Relaxed structures: In0.25Al0.75As0.5Sb0.5/In0.25Al0.75As0.6875Sb0.3125 on In0.25Al0.75As0.6875Sb0.3125(001)

Each layer is strained to the substrate's lattice, and an alloy is one quasirandom cell.

Bulk In0.25Al0.75As0.5Sb0.5, strained in its (001) plane (12 Al, 8 As, 4 In and 8 Sb atoms), relaxed in r2SCAN+rVV10:
32
Lattice="8.375 0 0 0 8.375 0 0 0 12.1651" pbc="T T T"
Al 4.181 4.219 0.554
Al 0.021 4.384 0.655
Al 4.263 8.325 0.659
In 8.293 8.225 0.801
Sb 2.134 4.245 2.245
Sb 6.252 4.317 2.168
As 6.126 8.224 2.236
Sb 2.218 8.346 2.342
In 6.263 1.999 3.701
Al 2.1 2.129 3.844
Al 6.142 6.373 3.816
Al 2.234 6.269 3.941
Sb 8.337 6.31 5.313
As 4.233 6.314 5.37
Sb 0.028 2.054 5.469
Sb 4.149 2.082 5.484
Al 4.296 4.347 6.834
Al 8.246 4.239 6.934
Al 4.188 8.228 6.936
Al 0.008 8.302 7.039
Sb 2.125 4.302 8.331
As 6.23 4.328 8.343
As 2.132 8.208 8.349
As 6.251 8.239 8.341
In 2.217 1.981 9.846
In 6.182 2.095 9.757
Al 6.256 6.285 9.866
Al 2.116 6.36 9.959
As 8.356 6.251 11.23
As 4.206 6.31 11.328
Sb 8.359 2.154 11.444
As 4.232 2.051 11.506

Bulk In0.25Al0.75As0.6875Sb0.3125, strained in its (001) plane (12 Al, 11 As, 4 In and 5 Sb atoms), relaxed in r2SCAN+rVV10:
32
Lattice="8.375 0 0 0 8.375 0 0 0 11.8153" pbc="T T T"
Al 4.268 4.1 0.771
Al 4.166 0.084 0.881
Al 8.26 4.206 0.854
In 0.018 8.356 0.952
Sb 2.108 4.189 2.29
As 6.233 4.171 2.297
As 2.221 0.011 2.376
As 6.155 0.014 2.364
Al 6.23 2.096 3.722
Al 6.209 6.278 3.7
Al 2.132 2.004 3.778
Al 2.144 6.381 3.756
As 8.368 2.055 4.994
As 8.373 6.318 4.974
As 4.182 2.07 5.184
As 4.168 6.299 5.17
In 0.123 4.183 6.511
Al 4.089 4.19 6.49
In 0.013 0.001 6.617
Al 4.177 8.363 6.589
Sb 6.19 4.253 8.022
As 6.166 8.312 8.016
As 2.217 0.016 8.12
As 2.236 4.162 8.102
Al 2.163 6.269 9.447
Al 2.246 2.096 9.542
Al 6.233 6.4 9.506
In 6.153 1.996 9.608
Sb 0.007 6.232 10.988
Sb 0.096 2.146 11.075
Sb 4.189 6.316 11.137
As 4.089 2.059 11.21

A superlattice of the two layers (37 Al, 28 As, 11 In and 20 Sb atoms), relaxed in r2SCAN:
96
Lattice="8.375 0 0 0 8.375 0 0 0 35.9706" pbc="T T T"
Al 0.006 4.225 0.564
Al 4.185 4.182 0.601
In 8.288 8.323 0.704
Al 4.269 8.364 0.661
Sb 2.093 4.204 2.212
Sb 6.285 4.28 2.152
As 6.153 8.26 2.202
Sb 2.192 8.374 2.296
In 6.268 1.996 3.716
Al 2.092 2.122 3.842
Al 6.166 6.376 3.755
Al 2.206 6.268 3.87
As 4.226 6.312 5.294
Sb 8.337 6.314 5.286
Sb 0.031 2.055 5.473
Sb 4.143 2.08 5.473
Al 4.29 4.358 6.796
Al 8.244 4.248 6.915
Al 4.184 8.213 6.896
Al 0.006 8.298 7.02
Sb 2.124 4.308 8.308
As 6.221 4.333 8.316
As 2.131 8.209 8.32
As 6.245 8.237 8.311
In 6.18 2.095 9.735
In 2.212 1.983 9.824
Al 6.251 6.29 9.838
Al 2.112 6.367 9.932
As 8.354 6.254 11.203
As 4.2 6.324 11.293
Sb 8.356 2.151 11.437
As 4.227 2.048 11.485
Al 4.174 4.232 12.67
Al 0.019 4.395 12.802
Al 4.253 8.321 12.813
In 8.29 8.212 12.959
Sb 6.23 4.348 14.288
Sb 2.15 4.276 14.376
As 6.115 8.21 14.393
Sb 2.215 8.333 14.513
In 6.247 2.023 15.794
Al 2.122 2.156 15.957
Al 6.106 6.364 15.992
Al 2.258 6.26 16.135
Sb 8.322 6.229 17.443
Sb 0.021 2.162 17.517
Sb 4.162 2.092 17.606
As 4.238 6.311 17.618
Al 8.226 4.219 19.128
Al 4.306 4.297 19.053
Al 4.201 8.292 19.129
In 8.369 8.353 19.209
Sb 2.107 4.213 20.525
As 6.235 4.213 20.605
As 2.226 8.348 20.604
As 6.154 8.359 20.652
Al 2.154 1.998 21.988
Al 6.213 2.095 21.977
Al 6.232 6.285 22.022
Al 2.127 6.375 22.035
As 0.007 2.053 23.221
As 0.009 6.315 23.287
As 4.173 2.068 23.443
As 4.16 6.299 23.445
In 0.122 4.158 24.789
Al 4.086 4.186 24.76
In 0.018 0.021 24.888
Al 4.171 8.365 24.857
Sb 6.184 4.245 26.3
As 6.164 8.318 26.283
As 2.219 0.021 26.392
As 2.24 4.155 26.377
Al 2.167 6.27 27.714
Al 2.253 2.092 27.817
Al 6.228 6.405 27.777
In 6.151 1.99 27.896
Sb 0.106 2.14 29.346
Sb 0.013 6.234 29.251
Sb 4.184 6.322 29.42
As 4.083 2.042 29.495
Al 4.264 4.09 30.852
Al 8.273 4.206 30.928
Al 4.157 0.082 31.01
In 0.039 8.349 31.04
As 6.241 4.163 32.346
Sb 2.113 4.179 32.384
As 2.205 0.016 32.527
As 6.18 0.017 32.454
Al 6.226 6.258 33.749
Al 6.267 2.111 33.796
Al 2.107 2.025 33.926
Al 2.146 6.355 33.875
As 8.348 6.219 35.075
As 4.228 2.076 35.248
As 8.338 2.146 35.183
As 4.215 6.286 35.236
